Relaxed structures from a DFT study of gaseous SbMe2(NCO); name: (isocyanato)dimethylantimony

They can include metastable forms and fragments. An ion may have rearranged or come apart. Learned potentials proposed many of the starting structures.

The neutral form of SbMe2(NCO) (3 C, 6 H, 1 N, 1 O and 1 Sb atoms, singlet), relaxed in ωB97X-D3(BJ):
12
pbc="F F F"
Sb 0.428 0.608 -0.781
C 1.285 0.59 1.17
H 0.71 -0.083 1.807
H 2.319 0.243 1.109
H 1.274 1.594 1.594
C 0.343 -1.516 -0.945
H -0.115 -1.926 -0.044
H 1.355 -1.913 -1.055
H -0.246 -1.802 -1.816
O -3.42 2.028 -0.596
C -2.447 1.418 -0.366
N -1.484 0.759 -0.077

The cation of SbMe2(NCO) (3 C, 6 H, 1 N, 1 O and 1 Sb atoms, charge +1, doublet), relaxed in ωB97X-D3(BJ):
12
pbc="F F F"
Sb 0.393 0.483 -0.455
C 1.44 0.646 1.366
H 0.927 -0.015 2.068
H 2.473 0.335 1.213
H 1.389 1.681 1.702
C 0.197 -1.528 -1.079
H -0.266 -2.057 -0.243
H 1.189 -1.923 -1.296
H -0.437 -1.564 -1.964
O -3.458 1.603 -0.933
C -2.446 1.316 -0.47
N -1.4 1.022 0.091

The anion of SbMe2(NCO) (3 C, 6 H, 1 N, 1 O and 1 Sb atoms, charge -1, doublet), relaxed in ωB97X-D3(BJ):
12
pbc="F F F"
Sb 0.815 0.593 -0.975
C 1.341 0.631 1.113
H 0.431 0.398 1.667
H 2.12 -0.105 1.327
H 1.699 1.623 1.397
C 0.384 -1.516 -0.984
H -0.484 -1.659 -0.34
H 1.239 -2.086 -0.609
H 0.148 -1.852 -1.996
O -3.443 2.06 -0.573
C -2.559 1.321 -0.199
N -1.694 0.593 0.171

The neutral form of SbMe(NCO) (2 C, 3 H, 1 N, 1 O and 1 Sb atoms, doublet), relaxed in ωB97X-D3(BJ):
8
pbc="F F F"
Sb -1.334 -0.103 0.332
C 0.344 0.117 1.63
H 0.007 0.144 2.667
H 1.024 -0.724 1.49
H 0.868 1.044 1.393
O -0.423 -0.235 -3.676
C -0.328 -0.162 -2.512
N -0.158 -0.082 -1.323

The cation of SbMe(NCO) (2 C, 3 H, 1 N, 1 O and 1 Sb atoms, charge +1, singlet), relaxed in ωB97X-D3(BJ):
8
pbc="F F F"
Sb -1.255 -0.234 0.293
C 0.316 0.123 1.625
H -0.026 0.085 2.659
H 1.091 -0.629 1.447
H 0.741 1.105 1.395
O -0.409 -0.221 -3.638
C -0.319 -0.157 -2.498
N -0.139 -0.072 -1.283

The anion of SbMe(NCO) (2 C, 3 H, 1 N, 1 O and 1 Sb atoms, charge -1, singlet), relaxed in ωB97X-D3(BJ):
8
pbc="F F F"
Sb -1.51 -0.113 0.346
C 0.225 0.091 1.645
H -0.14 0.107 2.678
H 0.908 -0.753 1.531
H 0.759 1.022 1.45
O 0.13 -0.153 -3.723
C -0.096 -0.119 -2.547
N -0.275 -0.081 -1.379
